Relaxed crystal structures

LiPt (P-6m2), relaxed in PBE:
{"group": "P-6m2", "cell": {"a": 2.76, "c": 4.225}, "sites": [["Li", "1a", 0, 0, 0], ["Pt", "1d", "1/3", "2/3", 0.5]]}

LiPt2 (Fd-3m), relaxed in PBE:
{"group": "Fd-3m", "origin": 2, "cell": {"a": 7.437}, "sites": [["Li", "8a", 0.125, 0.125, 0.125], ["Pt", "16d", 0.5, 0.5, 0.5]]}

Li5Pt2 (Cmmm), relaxed in PBE:
{"group": "Cmmm", "cell": {"a": 4.278, "b": 17.48, "c": 2.68}, "sites": [["Li", "2a", 0, 0, 0], ["Li", "4i", 0, 0.4141, 0], ["Li", "4i", 0, 0.2795, 0], ["Pt", "4j", 0, 0.1413, 0.5]]}

Li4Pt3 (P6/mmm), relaxed in PBE:
{"group": "P6/mmm", "cell": {"a": 5.271, "c": 4.584}, "sites": [["Pt", "3f", 0.5, 0, 0], ["Li", "2e", 0, 0, 0.231], ["Li", "2d", "1/3", "2/3", 0.5]]}

Li3Pt2 (R-3m), relaxed in PBE:
{"group": "R-3m", "cell": {"a": 4.433, "c": 12.91}, "sites": [["Li", "3a", 0, 0, 0], ["Li", "6c", 0, 0, 0.4026], ["Pt", "6c", 0, 0, 0.1902]]}

LiPt2 (P63/mmc), relaxed in PBE:
{"group": "P6_3/mmc", "cell": {"a": 2.715, "c": 13.768}, "sites": [["Li", "2b", 0, 0, 0.25], ["Pt", "4f", "1/3", "2/3", 0.094]]}

LiPt (P63/mmc), relaxed in PBE:
{"group": "P6_3/mmc", "cell": {"a": 2.759, "c": 8.446}, "sites": [["Pt", "2a", 0, 0, 0], ["Li", "2c", "1/3", "2/3", 0.25]]}
